Relaxed structures: amorphous SiO2/HfO2 with an oxide layer of 75% Yb and 25% Dy

Each slab has the added oxide between SiO2 below and HfO2 above. Learned potentials melted, quenched and relaxed it. DFT then relaxed only its middle, for up to 12 steps.

A slab (Dy2Hf24O108Si24Yb6), relaxed in r2SCAN:
164
Lattice="10.5 0 0 0 10.5 0 0 0 29" pbc="T T F"
O 4.412 6.795 5.326
O 7.144 5.593 5.428
O 6.762 8.245 5.466
O 9.366 8.758 5.475
O 7.743 0.365 5.66
O 1.712 7.989 5.657
Si 6.051 6.814 5.841
O 9.973 4.476 5.909
O 1.966 5.513 5.862
Si 2.872 6.86 6.047
Si 7.913 9.271 6.055
O 7.751 3.126 6.205
Si 8.308 4.665 6.231
O 5.55 1.588 6.336
Si 0.274 8.526 6.294
Si 7.18 1.645 6.535
Si 0.908 4.649 6.768
O 0.64 10.018 6.786
O 3.124 0.401 6.887
O 1.903 3.441 7.291
Si 4.538 0.977 7.454
O 5.881 6.712 7.453
O 10.245 7.582 7.494
O 8.402 5.485 7.628
O 3.268 7.054 7.625
O 7.734 9.245 7.704
Si 1.796 0.036 7.757
O 4.245 4.676 7.829
O 7.498 1.3 8.113
O 0.429 5.288 8.201
Si 4.544 6.226 8.211
Si 3.195 3.532 8.303
Si 9.655 6.299 8.279
O 5.365 10.351 8.304
O 4.045 2.17 8.412
O 1.057 1.199 8.651
Si 6.973 10.341 8.662
O 2.264 9.379 8.802
O 2.827 3.99 9.809
O 4.838 6.514 9.804
O 9.335 6.721 9.805
Si 0.484 1.232 10.178
O 9.44 1.634 10.214
O 7.21 10.015 10.183
Si 2.069 9.305 10.387
O 3.476 10.064 10.749
O 6.893 2.435 10.917
O 0.796 10.269 10.858
O 1.367 2.243 11.088
Si 1.979 3.742 11.146
O 7.142 7.33 11.142
O 0.693 4.752 11.192
Si 5.553 6.82 11.232
Si 8.752 7.115 11.24
O 1.787 7.996 11.256
Si 8.353 2.003 11.404
O 4.972 8.19 11.943
Dy 5.171 2.705 12.12
O 9.055 3.315 12.115
O 9.296 8.385 12.059
Si 4.185 9.615 12.109
O 5.615 5.571 12.228
Yb 7.274 9.659 12.208
Si 10.014 4.541 12.258
O 8.949 5.814 12.282
O 2.936 3.825 12.438
O 8.379 0.843 12.515
O 5.278 0.213 12.566
Yb 0.815 8.61 13.009
O 2.947 9.592 13.182
O 6.389 3.38 13.644
O 0.257 4.453 13.703
Yb 7.102 5.327 13.776
O 4.11 2.096 14.066
O 0.464 7.019 14.312
O 7.338 9.67 14.491
Yb 2.476 3.497 14.553
Hf 3.45 0.363 14.755
O 9.901 0.086 14.886
Si 0.138 5.582 14.934
O 1.551 1.552 15.005
O 6.253 7.141 15.122
Si 8.321 0.169 15.317
O 1.775 9.583 15.407
O 4.613 9.496 15.547
Yb 5.707 2.726 15.576
O 9.15 5.386 15.568
Si 0.759 0.323 15.74
O 7.685 1.608 15.711
O 6.679 4.638 15.742
O 1.285 4.886 15.848
O 4.012 4.161 16.048
O 3.386 6.554 16.138
Hf 6.346 8.921 16.25
Hf 5.272 5.955 16.424
O 3.711 1.379 16.522
O 8.245 9.937 16.792
Dy 2.923 8.445 17.016
Hf 8.207 4.626 17.261
O 0.759 0.335 17.383
Hf 2.502 5.199 17.479
O 5.133 7.821 17.571
O 6.054 0.05 17.656
O 6.665 3.116 17.674
O 6.996 6.198 17.74
O 1.517 6.904 17.836
O 9.244 2.92 17.854
O 1.772 3.286 17.924
Hf 7.72 1.311 17.991
Hf 2.608 1.378 18.172
O 4.363 5.398 18.482
O 3.357 9.966 18.569
O 9.584 5.263 18.66
O 9.494 8.421 18.935
Hf 0.192 3.413 19.241
O 9.014 0.81 19.328
Yb 5.373 3.418 19.35
Hf 5.817 6.774 19.303
Hf 0.171 6.912 19.34
Hf 10.481 10.085 19.345
O 4.026 1.78 19.414
Hf 5.143 10.431 19.407
O 1.161 1.537 19.759
O 6.537 1.503 19.78
O 1.362 5.043 19.788
O 6.622 5.062 19.949
O 1.337 8.576 19.904
O 6.25 8.653 19.86
O 0.09 3.318 21.459
O 5.336 3.32 21.483
O 0.089 6.817 21.459
O 5.335 6.819 21.482
O 0.088 10.318 21.459
O 5.335 10.318 21.483
O 2.618 3.312 21.668
O 7.863 3.321 21.666
O 2.617 6.813 21.665
O 7.862 6.818 21.667
O 2.618 10.314 21.668
O 7.86 10.319 21.669
Hf 1.504 1.563 21.947
Hf 1.503 5.063 21.944
Hf 1.503 8.564 21.944
Hf 6.748 1.57 21.964
Hf 6.748 5.069 21.965
Hf 6.748 8.568 21.964
Hf 9.34 3.318 23.047
Hf 9.34 6.817 23.046
Hf 9.339 10.317 23.046
Hf 4.083 3.312 23.066
Hf 4.082 6.813 23.064
Hf 4.083 10.312 23.066
O 0.131 1.567 23.414
O 5.378 1.566 23.438
O 0.134 5.064 23.415
O 5.379 5.066 23.44
O 0.132 8.568 23.413
O 5.379 8.564 23.439
O 2.935 1.562 23.487
O 8.192 1.571 23.481
O 2.935 5.063 23.482
O 8.194 5.07 23.483
O 2.935 8.562 23.482
O 8.193 8.567 23.481

A slab (Dy2Hf24O108Si24Yb6), relaxed in r2SCAN:
164
Lattice="10.5 0 0 0 10.5 0 0 0 29" pbc="T T F"
O 4.008 6.889 5.203
O 0.987 2.714 5.341
O 1.86 5.415 5.329
O 1.375 8.033 5.387
O 0.278 0.039 5.533
O 5.607 4.732 5.573
O 6.736 7.254 5.588
O 9.162 8.438 5.741
Si 2.464 6.873 5.799
O 5.872 1.86 5.924
Si 5.41 6.345 5.897
Si 0.933 4.253 5.962
Si 0.179 8.973 6.04
O 9.908 4.815 6.068
Si 1.073 1.298 6.192
O 6.916 9.828 6.186
O 2.594 0.757 6.413
Si 6.163 3.413 6.39
O 7.766 3.491 6.409
Si 7.649 8.38 6.378
Si 6.219 0.589 6.921
Si 8.824 4.387 7.208
O 2.664 7.051 7.419
O 1.383 4.031 7.492
O 5.21 6.527 7.495
O 4.829 0.07 7.617
O 0.377 8.959 7.638
O 0.527 1.597 7.722
Si 3.307 0.58 7.869
O 5.564 3.476 7.891
O 8.032 5.595 7.888
O 7.292 1.156 8.033
O 7.77 8.082 7.989
Si 3.836 6.4 8.346
O 9.531 3.603 8.449
O 3.392 2.081 8.491
Si 0.557 3.048 8.471
O 3.46 4.846 8.469
Si 4.21 3.451 8.755
O 2.446 10.055 8.831
Si 1.04 9.458 8.93
Si 7.917 6.811 8.961
O 9.412 6.888 9.639
Si 7.347 0.692 9.686
O 3.64 7.051 9.792
O 0.963 3.15 10.014
O 6.844 6.822 10.129
O 8.639 10.204 10.12
O 5.982 10.482 10.078
O 4.612 3.379 10.289
O 0.567 9.444 10.367
O 7.582 1.954 10.716
O 0.478 5.618 11.169
Si 9.764 6.709 11.201
Si 9.708 9.758 11.282
Si 0.64 3.997 11.399
Si 3.681 6.946 11.435
O 3.226 1.067 11.84
O 4.571 8.25 11.844
Yb 4.926 10.321 11.819
O 9.632 8.21 11.851
O 9.7 3.624 12.051
O 4.552 5.729 12.06
O 8.599 6.031 12.15
O 2.24 7.205 12.091
Si 7.164 2.338 12.237
Yb 3.956 3.156 12.163
Dy 6.455 7.139 12.178
O 10.204 0.309 12.345
O 1.803 3.485 12.363
O 7.125 3.971 12.355
O 5.725 1.716 12.694
Si 8.594 4.538 12.829
O 6.76 9.235 12.921
Yb 1.617 1.03 13.091
O 8.12 1.845 13.478
Hf 1.935 7.792 13.949
O 2.069 9.704 13.957
O 3.092 2.376 14.277
Yb 7.211 0.111 14.376
O 8.742 4.618 14.392
O 2.561 5.107 14.575
O 0.253 7.23 14.693
Si 2.18 3.578 14.974
O 0.691 3.012 15.292
O 5.259 10.361 15.304
Yb 8.828 2.786 15.359
O 3.263 7.472 15.363
O 8.732 0.498 15.811
O 6.511 2.796 15.883
Yb 4.464 1.788 16.021
O 5.536 6.763 15.976
Hf 3.824 5.622 16.236
Hf 4.737 8.636 16.196
O 3.074 3.623 16.418
O 8.213 7.031 16.393
Hf 10.12 6.934 16.49
Si 9.135 0.719 17.4
O 0.022 5.217 17.43
O 0.26 0.976 17.476
O 2.816 1.24 17.578
O 8.564 2.275 17.591
O 5.388 4.818 17.571
O 0.314 8.498 17.573
O 3.382 8.938 17.594
Hf 6.842 6.587 17.755
O 5.924 8.505 17.781
O 5.394 1.621 17.883
Dy 1.269 3.064 17.887
Hf 6.711 3.159 17.891
O 3.11 5.96 17.986
Hf 1.69 10.094 18.165
O 7.84 4.788 18.365
O 8.586 10.087 18.372
O 8.303 7.136 19.066
O 3.037 3.315 19.271
Hf 4.238 4.942 19.344
Hf 9.628 5.269 19.319
Hf 4.587 8.82 19.35
Hf 4.086 1.524 19.374
Hf 9.609 8.641 19.353
O 0.215 3.633 19.679
O 5.341 6.796 19.674
O 3.074 10.268 19.654
O 5.615 3.377 19.75
O 0.253 6.887 19.816
O 0.511 10.074 19.763
O 5.578 10.407 19.837
O 4.354 1.621 21.431
O 9.604 1.625 21.42
O 4.354 5.121 21.432
O 9.608 5.127 21.417
O 4.35 8.629 21.432
O 9.604 8.635 21.417
O 1.636 1.626 21.623
O 6.882 1.623 21.625
O 1.636 5.123 21.619
O 6.882 5.126 21.618
O 1.633 8.627 21.625
O 6.88 8.626 21.619
Hf 0.521 3.374 21.902
Hf 5.769 3.374 21.912
Hf 0.523 6.875 21.901
Hf 5.768 6.875 21.912
Hf 0.519 10.377 21.905
Hf 5.765 10.374 21.915
Hf 3.106 1.622 23.017
Hf 8.359 1.624 23.008
Hf 3.105 5.12 23.015
Hf 8.358 5.126 23.002
Hf 3.104 8.624 23.018
Hf 8.357 8.626 23.004
O 1.957 3.375 23.439
O 4.402 3.37 23.388
O 7.213 3.378 23.433
O 9.652 3.376 23.373
O 1.96 6.872 23.433
O 4.403 6.873 23.388
O 7.214 6.877 23.432
O 9.655 6.878 23.37
O 1.958 10.376 23.439
O 4.401 10.373 23.393
O 7.212 10.373 23.437
O 9.653 10.377 23.38

A slab (Dy2Hf24O108Si24Yb6), relaxed in r2SCAN:
164
Lattice="10.5 0 0 0 10.5 0 0 0 29" pbc="T T F"
O 7.545 0.778 5.216
O 10.329 0.141 5.332
O 1.851 8.677 5.444
O 4.796 1.503 5.56
O 2.276 0.732 5.71
O 6.737 3.185 5.728
O 2.401 5.958 5.662
Si 8.825 0.057 5.945
O 4.416 7.71 5.946
O 8.548 8.969 5.94
Si 6.364 1.635 5.973
Si 1.202 10.078 6.038
O 6.147 5.694 6.14
Si 2.773 7.508 6.098
O 2.776 3.269 6.22
Si 3.366 1.736 6.327
Si 2.027 4.667 6.63
O 0.393 4.509 6.676
Si 6.69 4.343 6.841
O 9.346 6.672 6.881
Si 5.548 6.995 6.902
Si 8.456 7.984 7.206
O 8.212 4.478 7.384
O 6.854 7.806 7.414
O 8.913 0.657 7.477
Si 9.656 5.201 7.492
O 6.475 1.238 7.556
O 0.888 9.844 7.628
O 2.497 7.604 7.697
O 3.584 1.217 7.843
O 5.593 3.934 7.983
O 2.55 5.073 8.118
O 4.798 6.534 8.262
Si 7.773 1.135 8.539
O 9.142 8.653 8.51
Si 3.217 6.475 8.608
Si 0.05 9.358 8.93
O 10.115 5.268 9.039
Si 3.891 1.086 9.398
O 8.341 2.355 9.37
O 7.358 10.388 9.465
Si 5.38 3.783 9.64
O 4.657 10.185 9.654
O 4.854 2.276 9.85
O 0.51 3.115 9.951
O 2.453 1.208 10.128
O 2.731 6.576 10.148
O 4.477 4.952 10.223
Si 6.099 9.834 10.319
O 0.525 9.427 10.4
Si 10.411 4.56 10.466
O 6.21 8.222 10.492
O 6.678 3.814 10.601
Si 1.701 2.467 10.836
Si 8.036 2.97 10.868
O 2.735 3.636 11.123
Si 3.092 5.234 11.113
O 8.982 4.285 11.215
O 0.832 5.307 11.522
O 6.237 0.031 11.741
Si 6.425 7.528 11.945
O 8.162 1.946 12.037
Si 0.567 9.314 12.143
O 0.993 1.924 12.159
O 5.813 6.102 12.269
O 7.972 7.44 12.395
O 3.085 5.728 12.647
O 0.435 7.798 12.626
O 9.73 9.976 12.72
O 1.887 10.075 12.723
O 5.665 8.462 13.104
Yb 7.652 5.219 13.237
Si 6.193 10.044 13.286
Si 1.67 1.082 13.395
Hf 1.11 5.983 13.582
Hf 9.066 8.341 13.95
O 5.087 0.375 14.001
Yb 8.915 1.539 13.976
O 7.634 10.106 14.018
O 2.921 1.818 14.054
O 9.474 6.182 14.129
Yb 4.444 6.679 14.112
O 8.419 3.603 14.259
O 0.504 1.175 14.508
O 2.32 7.068 14.679
O 5.979 5.271 14.79
O 0.973 4.441 14.868
O 10.473 8.657 15.361
Hf 4.505 1.28 15.61
O 7.895 8.019 15.651
O 4.554 8.123 15.682
Yb 1.704 2.61 15.837
Yb 9.461 4.615 15.837
O 6.396 2.249 16.138
O 3.893 3.173 16.072
Dy 2.3 8.817 16.125
O 2.929 0.393 16.301
O 9.921 2.567 16.354
Hf 5.705 4.168 16.424
Hf 6.034 8.556 16.889
O 5.652 10.473 16.931
Hf 9.457 8.126 17.017
O 10.242 6.328 17.12
O 7.602 4.673 17.273
O 4.674 5.462 17.488
O 0.558 10.274 17.498
O 8.44 0.125 17.646
Hf 6.703 1.388 18.026
Hf 10.077 1.526 18.005
O 1.428 2.496 18.109
O 2.057 8.084 18.233
O 7.676 8.089 18.161
O 5.029 8.072 18.49
O 5.242 2.627 18.554
O 8.361 2.521 18.785
Yb 0.857 6.378 18.997
O 10.062 8.24 19.101
Hf 7.992 4.449 19.234
Hf 4.606 6.34 19.178
Hf 1.234 9.612 19.233
Dy 3.248 2.516 19.37
Hf 8.256 9.515 19.392
O 6.625 0.168 19.685
O 9.668 5.31 19.735
O 2.79 5.583 19.733
O 9.932 0.255 19.812
O 2.674 0.425 19.773
O 6.333 5.478 19.799
O 1.057 4.083 21.423
O 4.559 4.082 21.421
O 8.061 4.085 21.419
O 1.05 9.334 21.416
O 4.559 9.333 21.416
O 8.07 9.335 21.416
O 1.058 1.361 21.61
O 4.559 1.358 21.611
O 8.061 1.361 21.607
O 1.056 6.609 21.612
O 4.557 6.607 21.613
O 8.058 6.61 21.608
Hf 2.806 0.247 21.899
Hf 6.311 0.245 21.897
Hf 9.809 0.242 21.901
Hf 2.805 5.493 21.906
Hf 6.308 5.494 21.902
Hf 9.806 5.492 21.903
Hf 1.058 2.827 23.005
Hf 4.559 2.83 23.002
Hf 8.061 2.828 23.001
Hf 1.055 8.081 23
Hf 4.558 8.08 22.999
Hf 8.06 8.08 22.998
O 2.808 1.681 23.426
O 6.31 1.681 23.425
O 9.808 1.677 23.428
O 2.808 4.123 23.378
O 6.31 4.122 23.373
O 9.804 4.12 23.377
O 2.806 6.934 23.428
O 6.308 6.932 23.426
O 9.805 6.928 23.428
O 2.804 9.373 23.367
O 6.311 9.373 23.367
O 9.809 9.372 23.378

A slab (Dy2Hf24O108Si24Yb6), relaxed in r2SCAN:
164
Lattice="10.5 0 0 0 10.5 0 0 0 29" pbc="T T F"
O 6.318 6.711 5.345
O 3.939 5.173 5.367
O 8.316 8.392 5.523
O 1.421 1.264 5.598
O 9.181 1.003 5.665
O 1.202 4.577 5.663
O 3.978 0.631 5.799
O 5.67 9.144 5.831
O 0.269 9.429 5.799
O 8.992 4.563 5.861
O 10.44 6.802 5.871
O 6.534 1.057 6.024
Si 5.37 5.598 6.036
Si 6.825 8.054 6.106
Si 0.126 0.5 6.182
O 6.305 4.277 6.193
Si 9.786 8.22 6.229
Si 2.709 4.539 6.255
Si 10.389 5.257 6.344
Si 5.329 0.082 6.474
Si 2.78 1.459 6.468
O 3.137 3.019 6.553
Si 7.97 1.132 6.746
Si 7.769 4.099 6.851
O 8.038 2.604 7.381
O 4.993 6.322 7.437
O 2.613 5.385 7.639
O 7.034 8.044 7.735
O 0.086 0.824 7.794
O 9.595 8.329 7.845
O 8.042 10.459 7.858
O 2.591 0.856 7.969
O 10.423 5.112 7.978
O 5.168 0.045 8.097
O 7.86 4.992 8.201
Si 8.206 8.943 8.424
Si 3.793 6.082 8.48
Si 1.27 0.757 8.896
Si 9.235 4.966 9.07
O 3.238 7.429 9.19
O 4.632 5.304 9.647
Si 5.819 10.236 9.582
O 7.184 9.317 9.714
O 9.321 3.514 9.846
O 0.934 1.983 9.912
O 1.417 9.964 9.854
O 9.334 6.155 10.141
O 4.611 9.374 10.37
O 5.926 0.985 10.557
Si 3.713 8.074 10.592
Si 10.027 2.315 10.687
O 9.265 0.829 10.848
O 6.92 6.605 10.789
Si 5.507 5.824 10.926
O 9.04 8.54 11.003
Si 8.471 6.98 11.255
Si 1.735 9.9 11.45
O 4.489 6.995 11.545
O 2.438 8.398 11.573
Si 9.311 9.961 11.772
O 5.598 4.558 11.883
O 2.691 0.491 12.113
O 10.295 2.861 12.174
O 0.366 9.866 12.325
Yb 4.927 0.661 12.363
O 8.729 6.649 12.775
O 8.376 10.056 13.09
Si 4.74 4.13 13.208
O 4.497 2.526 13.265
O 3.413 5.054 13.333
O 4.322 9.432 13.51
Yb 3.263 7.333 13.643
Si 10.179 2.728 13.8
O 8.802 1.935 14.119
O 6.363 0.743 14.24
Si 7.99 0.559 14.341
Dy 2.381 0.25 14.441
O 1.051 2.089 14.369
O 5.801 4.401 14.415
O 1.351 6.45 14.428
O 10.137 4.209 14.458
Yb 9.626 6.26 14.608
Yb 1.914 4.374 14.82
O 4.896 7.121 15.069
O 2.329 8.694 15.056
Dy 5.348 9.299 15.403
Yb 5.316 2.427 15.586
O 3.574 3.481 15.689
O 3.975 0.548 15.808
O 8.254 10.474 15.822
Hf 6.087 5.681 15.921
O 7.721 6.819 15.98
O 10.22 7.374 16.302
O 7.08 3.891 16.547
Hf 1.637 7.418 16.525
O 1.916 5.379 16.766
O 4.872 5.383 17.477
O 4.846 9.266 17.547
O 9.855 2.136 17.62
O 2.129 9.283 17.577
O 2.112 1.94 17.692
O 4.752 2.126 17.689
Hf 8.806 0.336 17.811
Yb 3.2 3.868 17.761
Hf 8.717 7.523 17.791
O 9.996 9.22 17.778
O 9.354 5.448 17.874
Hf 3.365 0.35 17.956
Hf 8.431 3.611 18.017
O 7.429 1.679 18.403
O 7.553 9.326 18.364
O 6.891 6.993 18.666
O 1.457 7.171 18.691
Hf 0.741 2.087 19.208
Hf 0.382 5.538 19.244
Hf 5.787 8.86 19.193
Hf 0.835 9.136 19.234
Hf 5.795 2.279 19.331
O 1.623 3.975 19.25
O 6.95 4.032 19.321
Hf 5.628 5.61 19.305
O 1.945 0.331 19.568
O 4.786 0.317 19.643
O 9.835 0.4 19.673
O 4.436 3.856 19.733
O 9.65 7.356 19.697
O 9.685 3.718 19.756
O 4.565 7.324 19.778
O 0.443 2.079 21.366
O 5.693 2.079 21.368
O 0.443 5.588 21.364
O 5.694 5.584 21.367
O 0.445 9.086 21.365
O 5.694 9.085 21.367
O 3.166 2.089 21.561
O 8.415 2.09 21.561
O 3.166 5.588 21.562
O 8.415 5.588 21.56
O 3.166 9.087 21.561
O 8.417 9.087 21.561
Hf 9.532 0.338 21.849
Hf 9.532 7.338 21.849
Hf 4.282 0.338 21.851
Hf 4.28 3.839 21.854
Hf 9.529 3.84 21.85
Hf 4.281 7.339 21.851
Hf 1.695 5.587 22.95
Hf 1.695 9.086 22.95
Hf 1.696 2.085 22.95
Hf 6.946 2.086 22.952
Hf 6.946 5.587 22.952
Hf 6.947 9.086 22.951
O 0.402 0.338 23.322
O 5.653 0.339 23.323
O 0.403 3.839 23.32
O 5.653 3.837 23.325
O 0.402 7.339 23.322
O 5.653 7.341 23.323
O 2.843 0.337 23.374
O 8.094 0.337 23.374
O 2.843 3.837 23.378
O 8.094 3.839 23.377
O 2.843 7.337 23.375
O 8.095 7.336 23.376

A slab (Dy2Hf24O108Si24Yb6), relaxed in r2SCAN:
164
Lattice="10.5 0 0 0 10.5 0 0 0 29" pbc="T T F"
O 1.486 5.811 5.305
O 1.448 0.438 5.598
O 2.027 2.975 5.561
O 0.643 8.482 5.661
O 9.312 0.175 5.979
O 3.98 1.221 5.976
Si 1.259 4.335 6.018
O 6.756 0.891 6.142
O 10.128 4.132 6.058
Si 1.515 7.2 6.214
O 5.111 9.277 6.222
Si 0.287 9.986 6.221
Si 2.407 1.551 6.294
O 3.102 7.544 6.428
Si 5.26 0.381 6.547
Si 8.188 0.898 6.954
Si 4.492 8.036 7.106
O 7.865 5.227 7.234
O 8.543 2.497 7.28
Si 9.067 4.085 7.313
O 5.612 6.841 7.301
O 1.867 4.511 7.521
O 0.76 6.857 7.62
O 0.387 9.993 7.844
O 2.063 1.444 7.925
O 5.217 0.581 8.147
Si 6.961 6.324 8.1
O 8.077 10.421 8.299
Si 0.943 5.465 8.441
O 7.754 7.709 8.533
O 10.018 4.666 8.564
O 4.125 8.691 8.562
Si 0.948 0.635 8.845
Si 7.715 9.152 9.233
O 10.312 1.746 9.31
Si 4.861 9.972 9.255
O 6.565 5.505 9.466
O 8.057 3.317 9.752
O 1.755 5.71 9.827
O 6.258 9.368 9.828
O 1.463 0.033 10.232
Si 9.265 2.386 10.369
Si 7.059 4.368 10.491
O 8.694 9.146 10.518
O 4.141 -0.001 10.57
O 1.097 8.07 10.788
O 8.484 1.203 11.136
O 10.153 6.032 11.145
Si 1.198 6.505 11.132
O 5.852 3.571 11.207
Si 1.13 9.522 11.444
O 9.998 3.363 11.463
Si 8.69 10.223 11.723
O 7.894 4.999 11.78
Si 9.539 4.833 12.008
O 10.262 10.115 12.193
O 1.977 6.229 12.517
Yb 3.842 0.107 12.622
O 2.05 9.541 12.748
O 4.26 2.371 12.844
Si 5.733 3.143 12.77
O 7.709 9.963 12.955
O 6.884 2.099 13.275
O 9.778 5.17 13.533
O 2.084 1.472 13.838
O 5.746 4.383 13.787
O 2.464 4.112 13.975
Si 2.434 5.779 14.044
Si 3.128 2.649 14.063
O 7.01 7.739 14.113
Yb 7.594 5.701 14.166
O 4.813 9.805 14.224
Yb 0.454 0.121 14.322
Si 7.8 9.122 14.381
O 3.805 6.428 14.515
O 9.26 1.46 14.6
Si 7.85 2.243 14.627
O 9.421 8.943 14.57
O 8.207 3.782 14.86
O 1.295 6.011 15.196
O 3.99 2.437 15.408
Yb 5.104 7.767 15.546
Dy 10.236 4.262 15.605
O 7.164 9.747 15.748
O 1.356 9.501 15.849
Yb 5.177 0.475 15.941
O 6.778 2.115 15.891
O 6.361 5.907 15.932
Dy 0.054 7.685 15.924
Yb 5.404 4.048 15.985
O 9.009 5.996 16.043
O 4.178 9.263 16.802
O 9.199 3.688 17.526
O 1.299 4.184 17.463
O 4.076 6.884 17.454
O 1.246 0.946 17.639
O 6.562 7.809 17.6
Hf 2.36 9.665 17.615
O 3.748 0.989 17.707
O 3.9 4.122 17.677
Hf 7.614 6.075 17.655
O 1.46 7.635 17.722
O 9.17 7.965 17.676
O 6.397 0.621 17.819
O 8.935 0.683 17.766
O 6.644 4.147 17.756
Hf 2.486 5.856 18.039
Hf 7.666 9.496 18.04
Hf 7.644 2.328 18.054
Hf 2.424 2.52 18.141
Hf 5.019 7.694 19.108
Hf 10.325 0.743 19.212
Hf 10.234 4.194 19.199
Hf 4.993 0.605 19.294
Hf 5.167 4.225 19.316
O 6.154 6.007 19.332
Hf 10.399 7.739 19.268
O 0.905 9.515 19.25
O 0.899 5.892 19.397
O 8.866 5.88 19.418
O 6.135 2.414 19.476
O 0.915 2.538 19.511
O 3.608 9.394 19.548
O 6.177 9.382 19.498
O 3.614 2.493 19.748
O 8.852 2.455 19.713
O 3.592 5.88 19.717
O 8.893 9.446 19.715
O 4.751 0.684 21.337
O 9.998 0.693 21.325
O 4.755 4.186 21.334
O 9.999 4.191 21.328
O 4.755 7.679 21.34
O 10.002 7.688 21.329
O 2.224 0.679 21.521
O 7.47 0.694 21.529
O 2.224 4.178 21.523
O 7.472 4.196 21.534
O 2.228 7.678 21.528
O 7.473 7.691 21.532
Hf 3.34 2.431 21.814
Hf 8.586 2.443 21.813
Hf 3.342 5.927 21.818
Hf 8.588 5.942 21.818
Hf 3.341 9.43 21.819
Hf 8.585 9.443 21.812
Hf 0.75 0.681 22.909
Hf 6.002 0.689 22.922
Hf 0.752 4.179 22.912
Hf 6.001 4.189 22.924
Hf 0.753 7.679 22.913
Hf 6.003 7.686 22.927
O 1.9 2.428 23.335
O 4.708 2.438 23.291
O 7.15 2.44 23.344
O 9.958 2.439 23.285
O 1.897 5.926 23.337
O 4.705 5.93 23.299
O 9.956 5.937 23.291
O 1.895 9.429 23.336
O 4.704 9.436 23.298
O 7.147 9.44 23.341
O 9.955 9.443 23.283
O 7.15 5.942 23.35

A slab (Dy2Hf24O108Si24Yb6), relaxed in r2SCAN:
164
Lattice="10.5 0 0 0 10.5 0 0 0 29" pbc="T T F"
O 3.78 10.468 5.134
O 1.109 0.936 5.213
O 9.047 0.356 5.424
O 6.567 9.819 5.393
O 8.426 7.992 5.551
Si 2.573 0.771 5.894
Si 8.095 9.594 5.925
Si 10.237 1.318 6.048
O 10.096 2.97 6.058
O 6.473 6.124 6.05
Si 5.128 10.182 6.059
O 3.135 2.263 6.232
O 8.878 5.301 6.297
Si 7.968 6.648 6.407
O 5.051 3.951 6.578
O 5.435 1.147 6.74
O 4.681 8.892 6.944
Si 4.541 2.48 7.029
Si 9.962 4.317 7.021
Si 5.628 5.337 7.201
O 0.673 5.413 7.3
O 2.347 10.496 7.33
O 8.275 9.634 7.538
O 10.433 0.871 7.603
O 2.32 7.533 7.719
O 4.578 6.407 7.808
O 7.896 7.128 7.976
Si 3.906 7.888 7.957
Si 0.96 6.769 8.194
O 10.276 7.886 8.182
Si 1.273 0.52 8.434
O 6.603 4.826 8.399
O 9.624 3.639 8.467
Si 8.754 8.41 8.49
O 4.354 2.448 8.635
O 1.525 1.984 9.144
O 7.189 2.367 9.514
O 4.148 8.266 9.509
Si 8.53 3.354 9.635
O 0.991 6.266 9.736
O 1.124 10.013 9.68
Si 5.506 2.559 9.9
Si 6.531 5.178 10.006
O 8.454 8.761 9.987
O 8.055 4.706 10.4
O 3.43 5.865 10.45
O 5.992 6.611 10.408
Si 0.852 2.535 10.507
O 5.487 4.048 10.531
O 9.631 2.558 10.608
Si 4.448 7.154 10.705
O 1.502 3.94 10.836
Si 1.909 5.53 10.846
O 5.223 1.607 11.191
Si 1.05 10.223 11.314
O 0.996 1.363 11.625
Si 8.614 8.895 11.586
O 9.995 9.861 11.729
Yb 8.761 1.165 12.196
O 8.844 7.456 12.204
O 4.303 7.68 12.158
O 2.096 9.483 12.162
O 7.591 9.978 12.152
O 1.586 6.027 12.334
Si 5.21 1.838 12.843
O 7.357 5.522 13.197
O 6.888 2.139 13.294
O 4.585 3.268 13.276
Si 8.557 6.552 13.551
Yb 3.021 8.365 13.646
O 4.667 0.631 13.707
O 9.889 5.581 13.769
Si 1.008 5.775 13.849
O 9.193 1.589 14.159
Hf 5.971 4.578 14.266
O 1.526 4.433 14.582
O 1.505 7.113 14.595
O 4.358 5.534 14.739
Si 7.699 1.925 14.774
O 8.384 7.545 14.785
O 4.807 8.303 14.818
O 1.763 1.934 15.41
Yb 3.342 3.403 15.372
O 7.089 0.703 15.63
Dy 10.468 3.104 15.585
O 8.073 3.273 15.615
O 2.413 9.439 15.606
Dy 4.971 10.261 15.688
O 5.585 3.277 15.751
O 6.741 5.681 15.898
Hf 5.083 6.893 16.13
Yb 1.537 7.556 16.734
Hf 1.754 0.443 16.759
Yb 8.313 7.161 16.846
O 3.693 0.992 16.981
O 10.254 1.129 16.99
O 10.246 6.434 16.966
O 3.389 6.679 17.046
O 5.694 8.637 17.247
Hf 6.851 3.866 17.343
Yb 8.294 0.288 17.389
O 3.192 3.799 17.463
O 0.178 3.755 17.614
O 9.169 8.945 17.647
O 5.478 5.394 18.016
O 1.374 9.239 18.094
O 5.642 2.374 18.172
O 8.125 5.419 18.181
O 8.241 2.282 18.253
O 1.738 1.529 18.673
Hf 3.664 2.094 18.731
Hf 3.426 5.42 18.695
Hf 10.244 5.447 18.79
O 1.614 6.137 18.808
Hf 10.346 2.206 18.911
O 6.969 0.004 19.047
Hf 5.632 9 19.263
Hf 10.342 9.025 19.271
O 7.125 7.722 19.368
Hf 6.556 5.865 19.64
O 9.617 0.354 19.716
Hf 6.778 1.926 19.713
O 6.896 3.89 19.745
O 4.421 0.382 19.769
O 4.514 7.143 19.751
O 9.711 7.221 19.797
O 3.909 3.799 19.874
O 9.722 3.815 19.904
O 0.329 2.051 21.426
O 5.582 2.052 21.431
O 0.332 5.547 21.424
O 5.581 5.553 21.432
O 0.331 9.049 21.426
O 5.584 9.048 21.43
O 3.056 2.054 21.628
O 8.302 2.053 21.619
O 3.055 5.555 21.626
O 8.304 5.555 21.619
O 3.054 9.056 21.628
O 8.306 9.052 21.62
Hf 4.17 0.304 21.919
Hf 9.419 0.304 21.908
Hf 4.17 3.806 21.916
Hf 9.419 3.803 21.906
Hf 4.168 7.306 21.918
Hf 9.42 7.303 21.907
Hf 1.583 2.053 23.012
Hf 6.836 2.051 23.014
Hf 1.582 5.551 23.012
Hf 6.838 5.553 23.013
Hf 6.838 9.05 23.014
Hf 1.581 9.052 23.013
O 0.29 0.303 23.381
O 2.73 0.304 23.443
O 5.544 0.302 23.388
O 7.985 0.302 23.435
O 0.289 3.804 23.38
O 2.731 3.804 23.44
O 5.543 3.806 23.389
O 7.983 3.803 23.432
O 0.289 7.303 23.381
O 2.728 7.303 23.441
O 5.542 7.308 23.388
O 7.986 7.301 23.437
